Relaxed surfaces of InSc2AgAu2O6 (C2/m)

Miller indices refer to the conventional cell with roughly a = 16.7 Å, b = 3.2 Å, c = 9.6 Å, beta = 140.5°. A slab's termination, or an adsorbate's site, needn't be the most stable one. Unless it was free, the lattice is the bulk crystal's, which may come from another functional.

A (30-1) slab (4 Ag, 8 Au, 4 In, 24 O and 8 Sc atoms), relaxed in r2SCAN:
48
Lattice="3.2506 0 0 0 19.358 0 0 0 24.2805" pbc="T T F"
O 0 1.102 7.469
O 0 14.118 7.621
O 0 7.527 7.685
Au 0 18.525 8.116
In 1.625 2.183 8.179
Au 0 5.589 8.226
Sc 1.625 8.613 8.221
Ag 0 12.112 8.229
Sc 1.625 15.136 8.18
O 0 10.027 8.582
O 0 16.562 8.65
O 0 3.594 8.673
O 1.625 8.514 10.217
O 1.625 14.876 10.229
O 1.625 1.951 10.321
Sc 0 9.785 10.651
Sc 0 3.26 10.835
Ag 1.625 6.475 10.837
Au 1.625 12.919 10.791
In 0 16.223 10.797
Au 1.625 0.02 10.938
O 1.625 10.976 11.342
O 1.625 4.432 11.395
O 1.625 17.426 11.518
O 0 9.202 12.762
O 0 2.838 12.886
O 0 15.652 12.938
Au 0 7.25 13.342
Ag 0 0.795 13.444
Sc 1.625 4.01 13.446
In 1.625 10.405 13.484
Au 0 13.709 13.489
Sc 1.625 16.843 13.629
O 0 5.319 13.96
O 0 11.752 14.051
O 0 18.114 14.064
O 1.625 3.676 15.608
O 1.625 10.066 15.631
O 1.625 16.601 15.699
Au 1.625 1.681 16.055
In 0 5.087 16.101
Sc 0 11.492 16.101
Ag 1.625 14.516 16.052
Sc 0 18.015 16.06
Au 1.625 8.103 16.164
O 1.625 19.101 16.595
O 1.625 12.51 16.66
O 1.625 6.168 16.811

A (31-2) slab (4 Ag, 8 Au, 4 In, 24 O and 8 Sc atoms), relaxed in r2SCAN:
48
Lattice="6.4629 0 0 -0.0286 9.7476 0 0 0 24.2294" pbc="T T F"
O 2.97 1.592 7.593
O 2.946 4.942 7.577
O 2.888 8.116 7.575
Au 4.927 1.616 8.104
In 1.857 3.267 8.136
Au 4.892 4.919 8.138
Sc 1.841 6.545 8.2
Ag 4.876 8.144 8.228
Sc 1.898 9.697 8.202
O 0.459 1.616 8.561
O 0.415 4.897 8.6
O 0.474 8.148 8.668
O 2.003 6.484 10.204
O 2.079 9.714 10.238
O 2.061 3.311 10.282
In 0.764 1.638 10.733
Sc 0.695 4.913 10.747
Sc 0.747 8.078 10.729
Ag 4.025 6.487 10.821
Au 4.033 9.714 10.801
Au 4.014 3.302 10.857
O 5.969 3.278 11.392
O 6.045 6.515 11.419
O 5.99 9.719 11.356
O 1.207 4.861 12.81
O 1.283 8.098 12.837
O 1.262 1.657 12.874
Au 3.219 1.662 13.429
Ag 3.227 4.889 13.408
Au 3.238 8.074 13.373
Sc 0.042 3.298 13.5
Sc 0.093 6.463 13.482
In 0.025 9.738 13.496
O 5.191 8.065 13.948
O 5.173 1.662 13.991
O 5.249 4.892 14.025
O 0.315 3.228 15.562
O 0.373 6.479 15.63
O 0.359 0.013 15.669
Sc 5.354 1.679 16.027
Ag 2.376 3.232 16.002
Sc 5.411 4.831 16.029
Au 2.353 0.012 16.125
Au 2.359 6.457 16.092
In 5.395 8.109 16.093
O 4.31 0.037 16.636
O 4.363 3.26 16.654
O 4.306 6.434 16.652

A (40-1) slab (6 Ag, 12 Au, 6 In, 36 O and 12 Sc atoms), relaxed in r2SCAN:
72
Lattice="6.5013 0 0 1.6253 13.9754 0 0 0 26.099" pbc="T T F"
O 4.876 4.917 7.915
O 1.625 4.955 7.955
Ag 1.625 9.696 8.114
Sc 3.277 6.143 8.276
Sc 6.475 6.143 8.277
O 1.625 7.547 8.366
O 4.876 7.504 8.394
Au 4.879 3.147 8.827
Au 1.622 3.17 8.841
O 3.258 12.631 8.878
O 6.494 12.631 8.878
In 1.626 13.817 9.432
In 4.875 13.841 9.418
O 1.62 1.291 9.67
O 4.881 1.284 9.677
Au 3.294 10.889 9.926
Au 6.458 10.889 9.926
O 3.249 6.402 10.279
O 6.503 6.402 10.28
Sc 4.876 7.767 10.367
Sc 1.625 7.688 10.459
O 3.249 9.085 10.849
O 6.503 9.085 10.849
Ag 3.26 4.505 11.223
Ag 6.492 4.505 11.226
O 1.627 13.919 11.581
O 4.874 13.917 11.572
Sc 1.626 1.336 11.853
Sc 4.876 1.329 11.859
O 3.253 2.598 12.158
O 6.499 2.598 12.162
Au 1.626 12.127 12.547
Au 4.875 12.117 12.534
O 1.625 7.597 12.627
O 4.876 7.592 12.614
In 3.26 8.956 13.05
In 6.492 8.956 13.049
O 1.625 10.316 13.472
O 4.876 10.321 13.485
Au 1.624 5.786 13.552
Au 4.877 5.796 13.565
O 1.628 1.339 13.937
O 4.874 1.339 13.941
Sc 3.251 2.608 14.24
Sc 6.501 2.601 14.245
O 1.623 3.993 14.518
O 4.878 3.995 14.527
Ag 3.26 13.408 14.873
Ag 6.492 13.407 14.876
O 3.249 8.828 15.25
O 6.503 8.828 15.25
Sc 1.625 10.225 15.64
Sc 4.876 10.145 15.731
O 3.249 11.511 15.819
O 6.503 11.51 15.82
Au 3.294 7.023 16.173
Au 6.458 7.023 16.173
O 6.506 2.646 16.429
O 3.245 2.653 16.422
In 1.624 4.096 16.667
In 4.877 4.072 16.681
O 3.258 5.281 17.221
O 6.494 5.282 17.221
Au 3.247 0.79 17.272
Au 6.504 0.767 17.258
O 1.625 10.365 17.733
O 4.876 10.408 17.705
Sc 3.277 11.77 17.822
Sc 6.475 11.769 17.823
Ag 1.626 8.216 17.985
O 1.625 12.957 18.144
O 4.876 12.995 18.183
